Relaxed crystal structures

Cr3CN (Cmcm), relaxed in r2SCAN:
{"group": "Cmcm", "cell": {"a": 2.956, "b": 9.27, "c": 7.067}, "sites": [["Cr", "4c", 0, 0.0933, 0.25], ["Cr", "8f", 0, 0.3634, 0.0775], ["C", "4c", 0, 0.7385, 0.25], ["N", "4a", 0, 0, 0]]}

Cr3SiN (Cmcm), relaxed in r2SCAN:
{"group": "Cmcm", "cell": {"a": 2.798, "b": 10.601, "c": 7.585}, "sites": [["Cr", "4c", 0, 0.0435, 0.25], ["Cr", "8f", 0, 0.3692, 0.0466], ["Si", "4c", 0, 0.74, 0.25], ["N", "4a", 0, 0, 0]]}

Cr3GeN (Cmcm), relaxed in r2SCAN:
{"group": "Cmcm", "cell": {"a": 2.961, "b": 10.56, "c": 7.875}, "sites": [["Cr", "4c", 0, 0.0335, 0.25], ["Cr", "8f", 0, 0.3713, 0.0459], ["Ge", "4c", 0, 0.7395, 0.25], ["N", "4a", 0, 0, 0]]}
